Relaxed surfaces of Sc2PS (R-3m)

Miller indices refer to the conventional cell with roughly a = 3.7 Å, c = 18.2 Å. A slab's termination, or an adsorbate's site, needn't be the most stable one. Unless it was free, the lattice is the bulk crystal's, which may come from another functional.

A (10-14) slab (4 P, 4 S and 8 Sc atoms), relaxed in RPBE:
16
Lattice="3.7556 0 0 0 7.5466 0 0 0 22.9653" pbc="T T F"
S 1.878 1.909 7.406
P 1.878 5.653 7.371
Sc 0 3.849 7.675
Sc 0 7.494 7.668
Sc 1.878 5.718 10.122
Sc 1.878 1.825 10.171
S 0 3.772 10.187
P 0 7.544 10.185
Sc 0 0.044 12.794
P 1.878 1.872 12.78
Sc 0 3.698 12.843
S 1.878 5.643 12.778
Sc 1.878 1.922 15.297
Sc 1.878 5.566 15.29
P 0 3.762 15.594
S 0 7.506 15.559

A (10-14) slab with H added as an adsorbate (1 H, 8 P, 8 S and 16 Sc atoms), relaxed in RPBE with the first 16 atoms held:
33
Lattice="7.5113 0 0 0 7.5466 0 0 0 22.9653" pbc="T T F"
P 1.878 5.653 6.121
P 5.633 5.653 6.121
S 1.878 1.909 6.156
S 5.633 1.909 6.156
Sc 0 3.849 6.425
Sc 3.756 3.849 6.425
Sc 0 7.494 6.418
Sc 3.756 7.494 6.418
Sc 1.878 1.825 8.921
Sc 5.633 1.825 8.921
S 0 3.772 8.937
S 3.756 3.772 8.937
Sc 1.878 5.718 8.872
Sc 5.633 5.718 8.872
P 0 7.544 8.935
P 3.756 7.544 8.935
Sc 0.011 0.025 11.543
Sc 3.745 0.025 11.543
P 1.878 1.872 11.544
P 5.633 1.874 11.526
S 5.633 5.638 11.548
Sc 0.015 3.713 11.604
Sc 3.741 3.713 11.604
S 1.878 5.641 11.573
Sc 1.878 1.904 14.075
Sc 5.633 1.898 14.051
Sc 5.633 5.549 14.076
P 3.775 3.73 14.323
P 7.492 3.73 14.323
S 3.785 7.524 14.258
S 7.482 7.524 14.258
Sc 1.878 5.595 14.428
H 1.878 5.816 16.244

A (10-14) slab (8 P, 8 S and 16 Sc atoms), relaxed in RPBE with the first 16 atoms held:
32
Lattice="7.5113 0 0 0 7.5466 0 0 0 22.9653" pbc="T T F"
P 1.878 5.653 6.121
P 5.633 5.653 6.121
S 1.878 1.909 6.156
S 5.633 1.909 6.156
Sc 0 3.849 6.425
Sc 3.756 3.849 6.425
Sc 0 7.494 6.418
Sc 3.756 7.494 6.418
Sc 1.878 1.825 8.921
Sc 5.633 1.825 8.921
S 0 3.772 8.937
S 3.756 3.772 8.937
Sc 1.878 5.718 8.872
Sc 5.633 5.718 8.872
P 0 7.544 8.935
P 3.756 7.544 8.935
Sc 0 0.046 11.542
Sc 3.756 0.046 11.542
P 1.878 1.874 11.531
P 5.633 1.874 11.531
S 1.878 5.644 11.531
S 5.633 5.645 11.531
Sc 0 3.699 11.592
Sc 3.756 3.699 11.592
Sc 1.878 1.926 14.045
Sc 5.633 1.925 14.045
Sc 1.878 5.57 14.039
Sc 5.633 5.57 14.041
P 0 3.766 14.346
P 3.756 3.766 14.346
S 0 7.511 14.31
S 3.756 7.511 14.31

A (10-14) slab with CO added as an adsorbate (1 C, 1 O, 8 P, 8 S and 16 Sc atoms), relaxed in RPBE with the first 16 atoms held:
34
Lattice="7.5113 0 0 0 7.5466 0 0 0 22.9653" pbc="T T F"
P 1.878 5.653 6.121
P 5.633 5.653 6.121
S 1.878 1.909 6.156
S 5.633 1.909 6.156
Sc 0 3.849 6.425
Sc 3.756 3.849 6.425
Sc 0 7.494 6.418
Sc 3.756 7.494 6.418
Sc 1.878 1.825 8.921
Sc 5.633 1.825 8.921
S 0 3.772 8.937
S 3.756 3.772 8.937
Sc 1.878 5.718 8.872
Sc 5.633 5.718 8.872
P 0 7.544 8.935
P 3.756 7.544 8.935
Sc 0.009 0.05 11.549
Sc 3.746 0.05 11.549
P 1.878 1.87 11.529
P 5.633 1.872 11.529
S 1.878 5.642 11.527
S 5.633 5.64 11.52
Sc 0.013 3.688 11.604
Sc 3.742 3.688 11.605
Sc 5.633 1.922 14.042
Sc 1.878 5.581 14.035
Sc 5.633 5.579 14.029
Sc 1.878 1.925 14.117
P 3.767 3.78 14.336
P 7.5 3.779 14.336
S 3.77 7.497 14.292
S 7.497 7.497 14.292
C 1.879 2.178 16.463
O 1.88 2.386 17.593

A (10-14) slab with CO added as an adsorbate (1 C, 1 O, 8 P, 8 S and 16 Sc atoms), relaxed in RPBE with the first 16 atoms held:
34
Lattice="7.5113 0 0 0 7.5466 0 0 0 22.9653" pbc="T T F"
P 1.878 5.653 6.121
P 5.633 5.653 6.121
S 1.878 1.909 6.156
S 5.633 1.909 6.156
Sc 0 3.849 6.425
Sc 3.756 3.849 6.425
Sc 0 7.494 6.418
Sc 3.756 7.494 6.418
Sc 1.878 1.825 8.921
Sc 5.633 1.825 8.921
S 0 3.772 8.937
S 3.756 3.772 8.937
Sc 1.878 5.718 8.872
Sc 5.633 5.718 8.872
P 0 7.544 8.935
P 3.756 7.544 8.935
Sc 0 0.045 11.541
Sc 3.756 0.045 11.541
P 1.878 1.873 11.532
P 5.634 1.873 11.529
S 1.878 5.644 11.529
S 5.634 5.644 11.528
Sc 0 3.699 11.592
Sc 3.755 3.699 11.592
Sc 1.878 1.923 14.05
Sc 5.634 1.924 14.042
Sc 1.878 5.57 14.037
Sc 5.633 5.569 14.037
P 0 3.765 14.345
P 3.756 3.765 14.345
S 3.757 7.508 14.308
S 7.51 7.508 14.308
O 1.874 1.542 17.91
C 1.86 1.636 19.047
